Relaxed surfaces of Hg3S2B2F8 (I-4)

Miller indices refer to the conventional cell with roughly a = 4.5 Å, c = 25.7 Å. A slab's termination, or an adsorbate's site, needn't be the most stable one. Unless it was free, the lattice is the bulk crystal's, which may come from another functional.

A (001) slab (2 B, 8 F, 3 Hg and 2 S atoms), relaxed in r2SCAN+rVV10 with the first 3 atoms held:
15
Lattice="4.4597 0 0 0 4.4597 0 0 0 24.1283" pbc="T T F"
S 0 2.23 10.801
Hg 0 0 12.064
S 2.23 0 13.327
F 0.497 1.048 7.119
F 3.963 3.411 7.119
B 0 0 7.801
F 3.41 0.419 8.732
F 1.049 4.041 8.732
Hg 2.23 2.23 9.599
Hg 2.23 2.23 14.529
F 0.419 1.049 15.396
F 4.041 3.41 15.396
B 0 0 16.327
F 3.411 0.497 17.01
F 1.048 3.963 17.01

A (001) slab (4 B, 16 F, 6 Hg and 4 S atoms), relaxed in r2SCAN+rVV10 with the first 16 atoms held:
30
Lattice="4.4597 0 0 0 4.4597 0 0 0 36.4176" pbc="T T F"
Hg 0 0 12.064
S 2.23 0 13.327
Hg 2.23 2.23 14.525
F 0.465 1.028 15.451
F 3.995 3.431 15.451
B 0 0 16.378
F 3.437 0.538 17.058
F 1.023 3.921 17.058
F 1.692 1.207 19.359
F 2.768 3.253 19.359
B 2.23 2.23 20.04
F 3.258 1.765 20.967
F 1.202 2.695 20.967
Hg 0 0 21.892
S 2.23 0 23.09
Hg 2.23 2.23 24.353
F 0.497 1.048 7.116
F 3.963 3.412 7.116
B 0 0 7.799
F 3.41 0.417 8.728
F 1.049 4.043 8.728
Hg 2.23 2.23 9.587
S 0 2.23 10.789
S 0 2.23 25.628
Hg 0 0 26.83
F 1.813 1.18 27.69
F 2.647 3.279 27.69
B 2.23 2.23 28.618
F 3.278 1.733 29.302
F 1.182 2.726 29.302
